Relaxed structures: P-3m1 PdTe2(0001) on Ia-3 Y2O3(110)

11 cells of PdTe2(0001) on 2 of Y2O3(110), with [5-4-10] along [001]; the film is strained by +3.8% and −2.6% in the plane and −0.3% along its normal. The learned potential PET-MAD placed the film on the substrate, for up to three pairs of terminations. DFT then relaxed up to 6 Å on each side of the interface, with the rest of the substrate held and the rest of the film rigid, and the same atoms of each slab alone.

The interface (120 O, 33 Pd, 66 Te and 80 Y atoms), relaxed in r2SCAN+rVV10:
299
Lattice="6.1113 8.6428 0 -12.2227 8.6428 0 0 0 46.08" pbc="T T F"
Y 1.737 5.123 6.741
O -3.744 8.007 6.708
O 5.423 8.007 6.708
O -7.068 9.467 6.694
O 2.099 9.467 6.694
Y -1.319 13.765 6.741
O -5.24 5.138 6.782
O -8.296 13.781 6.782
O -0.431 5.522 6.904
Y -7.842 11.571 6.942
Y 1.325 11.571 6.942
O -3.487 14.165 6.904
O 2.05 3.072 7.028
Y -1.753 7.263 6.956
O -1.006 11.714 7.028
Y -4.809 15.906 6.956
O -2.675 3.271 7.09
Y -4.915 9.826 7.115
Y 4.252 9.826 7.115
O -5.731 11.913 7.09
Y -4.772 6.605 8.32
Y 4.395 6.605 8.32
O -9.924 8.548 8.32
O -0.757 8.548 8.32
O -7.128 6.404 8.451
O 2.039 6.404 8.451
O -0.489 2.272 8.605
Y -1.496 4.283 8.571
Y -7.665 8.625 8.638
Y 1.502 8.625 8.638
O -3.545 10.914 8.605
Y -4.552 12.926 8.571
O -2.563 6.33 8.726
O -5.618 14.972 8.726
Y -10.536 10.656 8.923
Y -1.369 10.656 8.923
O -5.429 8.737 8.973
O 3.738 8.737 8.973
O -8.204 10.816 8.966
O 0.963 10.816 8.966
Y -1.328 7.403 10.336
Y -4.384 16.046 10.336
O -2.573 3.25 10.384
O -5.1 5.609 10.363
O -5.628 11.893 10.384
O -8.156 14.252 10.363
Y -1.347 1.367 10.547
O -0.473 5.261 10.468
Y -4.403 10.01 10.547
O -3.529 13.904 10.468
O 2.052 3.471 10.633
Y -7.439 5.679 10.567
Y 1.728 5.679 10.567
O -1.004 12.114 10.633
O -8.332 7.836 10.709
O 0.835 7.836 10.709
O -11.372 9.431 10.722
O -2.205 9.431 10.722
Y -4.769 3.394 10.788
Y -7.825 12.037 10.788
O -5.25 8.638 12.097
O 3.917 8.638 12.097
Y -1.726 4.462 12.173
O -2.329 6.713 12.178
Y -4.782 13.105 12.173
O -5.385 15.356 12.178
O -8.44 10.482 12.335
O 0.727 10.482 12.335
Y 1.528 2.161 12.416
Y -4.583 6.482 12.416
Y 4.583 6.482 12.416
Y -1.528 10.803 12.416
O -0.727 2.482 12.498
O -3.782 11.125 12.498
O -3.917 4.326 12.736
O -6.838 6.251 12.654
O 2.329 6.251 12.654
Y -7.441 8.502 12.659
Y 1.726 8.502 12.659
O -6.973 12.969 12.736
Y -1.329 0.94 14.044
Y -4.385 9.583 14.044
O 2.194 3.515 14.124
O -0.862 5.123 14.132
O -0.862 12.158 14.124
O -3.917 13.766 14.132
O -11.228 9.496 14.205
O -2.061 9.496 14.205
Y -1.726 7.282 14.287
Y -7.838 11.603 14.287
Y 1.329 11.603 14.287
Y -4.782 15.924 14.287
O -4.05 7.377 14.443
O 5.117 7.377 14.443
O -8.694 7.704 14.37
O 0.473 7.704 14.37
Y -7.838 5.542 14.531
Y 1.329 5.542 14.531
O -6.584 9.722 14.451
O 2.583 9.722 14.451
O -3.782 4.231 15.839
O -6.838 12.874 15.839
O -0.994 2.119 15.921
Y 1.329 2.301 15.915
O -4.05 10.761 15.921
Y -1.726 10.944 15.915
O -6.584 6.624 16.077
O 2.583 6.624 16.077
Y -1.528 4.321 16.159
Y -7.639 8.643 16.159
Y 1.528 8.643 16.159
O -8.694 10.661 16.24
O 0.473 10.661 16.24
Y -4.583 12.964 16.159
Y -4.385 6.342 16.402
O -2.061 6.524 16.396
Y -7.441 14.984 16.402
O -5.117 15.167 16.396
O 0.727 4.412 16.478
O -2.329 13.055 16.478
Y -4.385 3.101 17.787
Y -7.441 11.743 17.787
O -8.694 7.563 17.866
O 0.473 7.563 17.866
O -6.584 9.582 17.947
O 2.583 9.582 17.947
O -11.228 9.908 17.874
O -2.061 9.908 17.874
Y -1.329 1.361 18.03
Y -7.441 5.683 18.03
Y 1.726 5.683 18.03
Y -4.385 10.004 18.03
O -4.05 7.79 18.112
O 5.117 7.79 18.112
O -2.194 3.52 18.185
O -5.25 5.128 18.194
O -5.25 12.163 18.185
O -8.306 13.77 18.194
Y -10.893 7.703 18.273
Y -1.726 7.703 18.273
O 0.838 4.334 19.57
O -8.442 11.036 19.65
O -2.214 12.96 19.572
Y -7.844 8.786 19.655
Y 1.324 8.787 19.655
O 0.739 11.022 19.663
O -2.326 6.166 19.843
O -5.398 14.806 19.848
Y -4.587 6.498 19.897
Y 4.584 6.492 19.888
Y -10.678 10.807 19.862
Y -1.532 10.792 19.893
O -6.839 6.814 19.96
O 2.336 6.814 19.958
Y -1.321 4.2 20.113
O -3.785 10.564 20.144
Y -4.375 12.807 20.128
O -0.724 1.922 20.158
O -10.054 8.642 20.232
O -0.864 8.632 20.225
Y -7.418 5.293 21.53
Y 1.74 5.31 21.522
O -5.123 5.192 21.649
O -3.937 7.824 21.648
O -6.95 9.475 21.585
O 2.278 9.457 21.623
O 5.199 7.843 21.71
O -8.179 13.832 21.662
Y -7.811 11.624 21.774
Y 1.355 11.654 21.765
O 2.062 3.09 21.854
O -2.53 3.391 21.869
Y -1.764 7.272 21.861
O -0.957 11.714 21.885
O -5.598 12.028 21.908
Y -4.802 15.886 21.861
O -0.47 5.385 21.975
O -3.533 14.017 21.961
Y -1.658 1.277 22.057
Y -4.731 9.862 22.127
O 2.128 6.629 23.227
O -9.914 8.592 23.25
O -0.721 8.664 23.212
O -7.093 6.526 23.275
Y 4.354 6.611 23.342
Y -4.837 6.682 23.374
O -3.387 11.04 23.447
Y -1.516 4.352 23.533
Y -7.617 8.662 23.522
Y 1.461 8.683 23.503
Y -4.516 12.935 23.536
O -0.425 2.359 23.569
O -2.733 6.096 23.613
Y -10.446 10.586 23.639
O -5.802 14.687 23.623
Y -1.249 10.662 23.73
O -8.259 10.842 23.762
O 0.973 10.876 23.779
O -5.444 8.715 23.913
O 3.79 8.804 24.218
Te 4.422 9.606 25.962
Te -4.413 4.428 26.343
Te -3.16 8.345 26.417
Te -5.949 11.449 26.436
Te -4.775 15.252 26.437
Te -0.38 5.222 26.464
Te 3.509 5.856 26.489
Te -2.114 12.253 26.478
Te -7.159 7.515 26.561
Te 0.617 9.057 26.557
Te -9.871 10.649 26.654
Pd -2.163 3.593 27.617
Pd 2.903 8.209 27.724
Pd -11.571 8.928 27.717
Pd -4.882 6.705 27.779
Pd -3.776 10.604 27.82
Pd 0.121 11.415 27.799
Pd -6.516 13.716 27.839
Pd 1.764 4.319 27.861
Pd -1.038 7.476 27.874
Pd -7.644 9.817 27.882
Pd -2.644 14.511 27.914
Te -0.038 2.615 28.912
Te 2.405 10.574 29
Te 5.088 7.408 29.101
Te -6.495 5.035 29.207
Te -2.738 5.905 29.159
Te 1.213 6.653 29.238
Te -9.337 8.143 29.203
Te -5.437 8.999 29.162
Te -1.576 9.803 29.193
Te -8.226 12.155 29.248
Te -4.353 12.893 29.208
Te -4.328 4.193 31.602
Te -0.439 4.978 31.602
Te 3.45 5.764 31.602
Te -7.106 7.335 31.602
Te -3.217 8.121 31.602
Te 0.672 8.907 31.602
Te 4.561 9.693 31.602
Te -9.884 10.478 31.602
Te -5.995 11.264 31.602
Te -2.106 12.05 31.602
Te -4.884 15.193 31.602
Pd -2.117 3.36 32.959
Pd 1.772 4.146 32.959
Pd -4.895 6.503 32.959
Pd -1.006 7.289 32.959
Pd 2.883 8.074 32.959
Pd -11.562 8.86 32.959
Pd -7.673 9.646 32.959
Pd -3.784 10.431 32.959
Pd 0.106 11.217 32.959
Pd -6.561 13.574 32.959
Pd -2.672 14.36 32.959
Te 0.094 2.528 34.315
Te -6.573 4.885 34.315
Te -2.684 5.671 34.315
Te 1.205 6.457 34.315
Te 5.094 7.243 34.315
Te -9.351 8.028 34.315
Te -5.462 8.814 34.315
Te -1.573 9.6 34.315
Te 2.316 10.385 34.315
Te -8.24 11.957 34.315
Te -4.351 12.743 34.315
Te -4.385 4.033 36.748
Te -0.496 4.819 36.748
Te 3.393 5.605 36.748
Te -7.162 7.176 36.748
Te -3.273 7.962 36.748
Te 0.616 8.748 36.748
Te 4.505 9.533 36.748
Te -9.94 10.319 36.748
Te -6.051 11.105 36.748
Te -2.162 11.89 36.748
Te -4.94 15.033 36.748
Pd -2.176 3.197 38.086
Pd 1.713 3.982 38.086
Pd -4.954 6.34 38.086
Pd -1.065 7.125 38.086
Pd 2.825 7.911 38.086
Pd -11.62 8.697 38.086
Pd -7.731 9.482 38.086
Pd -3.842 10.268 38.086
Pd 0.047 11.054 38.086
Pd -6.62 13.411 38.086
Pd -2.731 14.197 38.086
Te 0.029 2.355 39.44
Te -6.638 4.712 39.44
Te -2.749 5.498 39.44
Te 1.14 6.284 39.44
Te -9.416 7.855 39.44
Te -5.527 8.641 39.44
Te -1.638 9.427 39.44
Te 2.251 10.212 39.44
Te -8.305 11.784 39.44
Te -4.416 12.569 39.44
Te -7.194 15.712 39.44

The strained slab of P-3m1 PdTe2(0001) alone (33 Pd and 66 Te atoms), relaxed in r2SCAN+rVV10:
99
Lattice="6.1113 8.6428 0 -12.2227 8.6428 0 0 0 26.88" pbc="T T F"
Te -1.541 1.219 6.963
Te -4.318 4.357 6.961
Te -0.428 5.144 6.959
Te 3.459 5.929 6.96
Te -7.097 7.5 6.963
Te -3.208 8.287 6.961
Te 0.679 9.072 6.961
Te -9.875 10.644 6.961
Te -5.987 11.429 6.962
Te -2.098 12.215 6.962
Te -4.875 15.359 6.961
Pd -2.111 3.518 8.315
Pd 1.776 4.303 8.313
Pd -4.89 6.659 8.314
Pd -1.003 7.444 8.313
Pd 2.885 8.23 8.312
Pd -11.56 9.018 8.315
Pd -7.669 9.803 8.314
Pd -3.782 10.588 8.313
Pd 0.108 11.374 8.314
Pd -6.559 13.732 8.313
Pd -2.671 14.517 8.314
Te 0.096 2.684 9.649
Te -6.574 5.041 9.647
Te -2.684 5.827 9.649
Te 1.204 6.612 9.648
Te 5.093 7.397 9.647
Te -9.35 8.184 9.647
Te -5.462 8.968 9.647
Te -1.574 9.753 9.646
Te 2.316 10.54 9.646
Te -8.24 12.111 9.647
Te -4.352 12.896 9.647
Te -4.373 4.179 12.083
Te -0.485 4.965 12.083
Te 3.404 5.75 12.083
Te -7.151 7.322 12.083
Te -3.262 8.107 12.083
Te 0.627 8.893 12.083
Te 4.516 9.679 12.083
Te -9.929 10.465 12.083
Te -6.04 11.25 12.083
Te -2.151 12.036 12.083
Te -4.929 15.179 12.083
Pd -2.162 3.346 13.44
Pd 1.727 4.132 13.44
Pd -4.94 6.489 13.44
Pd -1.051 7.275 13.44
Pd 2.838 8.061 13.44
Pd -11.607 8.846 13.44
Pd -7.718 9.632 13.44
Pd -3.829 10.418 13.44
Pd 0.06 11.204 13.44
Pd -6.607 13.561 13.44
Pd -2.718 14.346 13.44
Te 0.048 2.515 14.797
Te -6.619 4.872 14.797
Te -2.73 5.657 14.797
Te 1.159 6.443 14.797
Te 5.048 7.229 14.797
Te -9.396 8.015 14.797
Te -5.508 8.8 14.797
Te -1.618 9.586 14.797
Te 2.271 10.372 14.797
Te -8.285 11.943 14.797
Te -4.396 12.729 14.797
Te -4.43 4.02 17.23
Te -0.541 4.806 17.23
Te 3.348 5.591 17.23
Te -7.208 7.163 17.23
Te -3.319 7.948 17.23
Te 0.57 8.734 17.23
Te 4.459 9.52 17.23
Te -9.986 10.305 17.23
Te -6.097 11.091 17.23
Te -2.208 11.877 17.23
Te -4.985 15.02 17.23
Pd -2.221 3.183 18.568
Pd 1.668 3.969 18.568
Pd -4.999 6.326 18.568
Pd -1.11 7.112 18.568
Pd 2.779 7.897 18.568
Pd -11.666 8.683 18.568
Pd -7.777 9.469 18.568
Pd -3.888 10.254 18.568
Pd 0.001 11.04 18.568
Pd -6.666 13.397 18.568
Pd -2.776 14.183 18.568
Te -0.017 2.342 19.921
Te -2.794 5.484 19.921
Te 1.095 6.27 19.921
Te 4.984 7.056 19.921
Te -9.461 7.842 19.921
Te -5.572 8.627 19.921
Te -1.683 9.413 19.921
Te 2.206 10.199 19.921
Te -8.35 11.77 19.921
Te -4.461 12.556 19.921
Te -0.572 13.341 19.921

The interface (120 O, 33 Pd, 66 Te and 80 Y atoms), relaxed in r2SCAN+rVV10:
299
Lattice="6.1113 8.6428 0 -12.2227 8.6428 0 0 0 46.08" pbc="T T F"
O 0.858 4.26 6.611
O -2.197 12.902 6.611
O -8.394 10.981 6.674
O 0.773 10.981 6.674
O -2.515 5.924 6.829
Y -7.908 8.86 6.8
Y 1.259 8.86 6.8
O -5.571 14.566 6.829
O -6.718 6.985 6.871
O 2.449 6.985 6.871
Y 1.542 2.227 6.979
Y -4.557 6.529 7.006
Y 4.61 6.529 7.006
Y -1.514 10.87 6.979
O -0.659 1.963 7.181
Y -1.24 4.171 7.153
O -9.955 8.663 7.218
O -0.788 8.663 7.218
O -3.715 10.606 7.181
Y -4.295 12.814 7.153
Y -7.443 5.346 8.32
Y 1.724 5.346 8.32
O -5.128 5.229 8.597
Y -1.715 7.266 8.63
O -3.915 7.834 8.555
O 5.252 7.834 8.555
O -6.97 9.462 8.619
O 2.197 9.462 8.619
O -8.183 13.872 8.597
Y -4.771 15.909 8.63
Y -7.813 11.641 8.71
Y 1.353 11.641 8.71
O 2.087 3.109 8.896
O -2.564 3.384 8.852
O -0.466 5.402 8.853
O -0.969 11.751 8.896
O -5.62 12.027 8.852
O -3.521 14.044 8.853
Y -1.69 1.26 8.957
Y -4.746 9.903 8.957
O -7.11 6.441 10.341
O 2.057 6.441 10.341
O -9.899 8.544 10.266
O -0.732 8.544 10.266
Y -4.788 6.633 10.387
Y 4.379 6.633 10.387
O -0.462 2.312 10.533
O -3.517 10.955 10.533
Y -1.515 4.332 10.605
Y -7.643 8.645 10.619
Y 1.524 8.645 10.619
Y -4.57 12.975 10.605
O -2.58 6.342 10.668
O -5.636 14.985 10.668
Y -10.487 10.668 10.836
Y -1.32 10.668 10.836
O -8.169 10.855 10.837
O 0.998 10.855 10.837
O -5.371 8.72 10.929
O 3.796 8.72 10.929
Y -10.496 7.422 12.226
Y -1.329 7.422 12.226
O -2.583 3.242 12.306
O -5.117 5.587 12.314
O -5.638 11.884 12.306
O -8.173 14.229 12.314
O -0.473 5.26 12.387
O -3.529 13.903 12.387
Y -1.329 1.361 12.47
Y -7.441 5.683 12.47
Y 1.726 5.683 12.47
Y -4.385 10.004 12.47
O 2.061 3.468 12.552
O -8.306 7.841 12.625
O 0.861 7.841 12.625
O -11.361 9.449 12.633
O -2.194 9.449 12.633
O -0.994 12.111 12.552
Y -4.782 3.381 12.713
Y -7.838 12.024 12.713
O -5.25 8.638 14.022
O 3.917 8.638 14.022
Y -1.726 4.462 14.098
O -2.329 6.713 14.103
Y -4.782 13.105 14.098
O -5.385 15.356 14.103
Y 1.528 2.161 14.341
Y -4.583 6.482 14.341
Y 4.583 6.482 14.341
O -8.44 10.482 14.259
O 0.727 10.482 14.259
Y -1.528 10.803 14.341
O -0.727 2.482 14.422
O -3.782 11.125 14.422
O -6.838 6.251 14.579
O 2.329 6.251 14.579
Y -7.441 8.502 14.584
Y 1.726 8.502 14.584
O -3.917 4.326 14.66
O -6.973 12.969 14.66
Y -1.329 0.94 15.969
O 2.194 3.515 16.048
Y -4.385 9.583 15.969
O -0.862 12.158 16.048
O -0.862 5.123 16.057
O -11.228 9.496 16.13
O -2.061 9.496 16.13
O -3.917 13.766 16.057
Y -1.726 7.282 16.212
Y -7.838 11.603 16.212
Y 1.329 11.603 16.212
Y -4.782 15.924 16.212
O -8.694 7.704 16.295
O 0.473 7.704 16.295
O -4.05 7.377 16.367
O 5.117 7.377 16.367
O -6.584 9.722 16.376
O 2.583 9.722 16.376
Y -7.838 5.542 16.455
Y 1.329 5.542 16.455
O -0.994 2.119 17.845
Y 1.329 2.301 17.84
O -3.782 4.231 17.764
O -4.05 10.761 17.845
Y -1.726 10.944 17.84
O -6.838 12.874 17.764
O -6.584 6.624 18.002
O 2.583 6.624 18.002
Y -1.528 4.321 18.083
Y -7.639 8.643 18.083
Y 1.528 8.643 18.083
Y -4.583 12.964 18.083
O -8.694 10.661 18.165
O 0.473 10.661 18.165
Y -4.385 6.342 18.326
O -2.061 6.524 18.321
Y -7.441 14.984 18.326
O -5.117 15.167 18.321
O 0.727 4.412 18.403
O -2.329 13.055 18.403
Y -4.376 3.116 19.7
Y -7.424 11.746 19.709
O -8.703 7.542 19.78
O 0.475 7.55 19.778
O 2.601 9.582 19.841
O -11.236 9.899 19.817
O -2.048 9.877 19.793
Y -7.42 5.666 19.942
Y 1.744 5.672 19.941
O -6.571 9.566 19.857
Y -4.384 10.005 19.944
Y -1.328 1.372 19.956
O -4.029 7.789 20.026
O 5.119 7.797 20.028
O -5.233 5.138 20.102
O -5.231 12.174 20.129
O -8.309 13.765 20.095
O -2.171 3.547 20.165
Y -1.728 7.692 20.167
Y -4.796 16.336 20.173
O 0.869 4.288 21.527
Y 1.372 8.753 21.547
O -8.456 10.984 21.537
O 0.703 10.985 21.511
O -2.134 12.906 21.514
Y -7.82 8.736 21.566
O -5.37 14.803 21.748
O -2.3 6.154 21.768
Y -1.526 10.761 21.84
Y -4.591 6.513 21.88
O -6.826 6.767 21.887
O 2.317 6.779 21.901
Y -10.675 10.764 21.867
Y -7.654 15.097 21.879
O -0.759 1.977 22.117
O -3.776 10.552 22.056
Y -1.264 4.207 22.167
O -10.02 8.615 22.191
O -0.817 8.608 22.193
Y -4.369 12.823 22.152
O 2.406 9.595 23.304
O -5.069 5.01 23.36
Y 1.782 5.149 23.395
O -6.872 9.435 23.395
O -8.224 13.66 23.376
Y -1.261 13.794 23.362
O -3.784 7.917 23.505
O 5.363 7.855 23.456
Y -1.708 7.263 23.575
Y -7.827 11.562 23.585
Y 1.28 11.564 23.561
Y -4.763 15.875 23.576
O -5.622 11.921 23.692
O -3.388 14.234 23.718
O -0.387 5.536 23.792
Y 4.407 9.702 23.821
Y -4.852 9.843 23.804
O -10.099 11.623 23.804
O -0.889 11.633 23.785
O -2.379 3.319 24.257
Te -1.616 3.709 26.101
Te -4.374 6.84 26.391
Te -10.893 9.128 26.432
Te -8.063 6.01 26.531
Te -0.329 7.736 26.491
Te -7.088 9.989 26.538
Te -3.089 10.765 26.461
Te -5.867 13.921 26.45
Te 2.397 4.471 26.556
Te 3.574 8.365 26.597
Te 0.761 11.531 26.659
Pd -2.097 6.038 27.654
Pd 0.783 2.795 27.793
Pd -4.815 9.148 27.802
Pd 3.017 10.737 27.821
Pd -3.697 13.059 27.831
Pd -5.899 5.216 27.922
Pd 1.841 6.772 27.873
Pd -8.685 8.31 27.867
Pd -0.937 9.934 27.919
Pd -7.575 12.288 27.857
Pd -6.446 16.179 27.877
Te 0.09 5.083 28.991
Te -3.626 4.415 29.138
Te -2.639 8.296 29.145
Te -0.891 1.269 29.163
Te 4.054 5.945 29.206
Te -6.459 7.507 29.194
Te -5.371 11.453 29.158
Te -4.272 15.349 29.201
Te 1.307 9.137 29.273
Te -9.172 10.593 29.276
Te -1.518 12.253 29.288
Te -1.476 3.539 31.63
Te 2.413 4.324 31.63
Te -8.143 5.896 31.63
Te -4.254 6.681 31.63
Te -0.365 7.467 31.63
Te 3.524 8.253 31.63
Te -10.921 9.039 31.63
Te -7.032 9.824 31.63
Te -3.143 10.61 31.63
Te 0.746 11.396 31.63
Te -5.921 13.753 31.63
Pd 0.735 2.706 32.987
Pd -5.932 5.063 32.987
Pd -2.043 5.849 32.987
Pd 1.846 6.635 32.987
Pd -8.71 8.206 32.987
Pd -4.821 8.992 32.987
Pd -0.932 9.777 32.987
Pd 2.957 10.563 32.987
Pd -7.599 12.135 32.987
Pd -3.71 12.92 32.987
Pd -6.487 16.063 32.987
Te -0.944 1.089 34.344
Te -3.721 4.231 34.344
Te 0.167 5.017 34.344
Te 4.057 5.803 34.344
Te -6.499 7.374 34.344
Te -2.61 8.16 34.344
Te 1.279 8.946 34.344
Te -9.277 10.517 34.344
Te -5.388 11.303 34.344
Te -1.499 12.088 34.344
Te -4.277 15.231 34.344
Te -1.533 3.379 36.777
Te 2.356 4.165 36.777
Te -4.311 6.522 36.777
Te -0.422 7.308 36.777
Te 3.467 8.094 36.777
Te -10.978 8.879 36.777
Te -7.088 9.665 36.777
Te -3.199 10.451 36.777
Te 0.69 11.236 36.777
Te -5.977 13.594 36.777
Te -2.088 14.379 36.777
Pd 0.676 2.543 38.115
Pd -5.991 4.9 38.115
Pd -2.102 5.686 38.115
Pd 1.787 6.471 38.115
Pd -8.769 8.043 38.115
Pd -4.88 8.828 38.115
Pd -0.991 9.614 38.115
Pd 2.898 10.4 38.115
Pd -7.657 11.971 38.115
Pd -3.768 12.757 38.115
Pd -6.546 15.9 38.115
Te -1.008 0.916 39.468
Te -3.786 4.058 39.468
Te 0.103 4.844 39.468
Te -6.564 7.201 39.468
Te -2.675 7.987 39.468
Te 1.214 8.773 39.468
Te -9.342 10.344 39.468
Te -5.453 11.13 39.468
Te -1.564 11.915 39.468
Te -8.231 14.273 39.468
Te -4.342 15.058 39.468
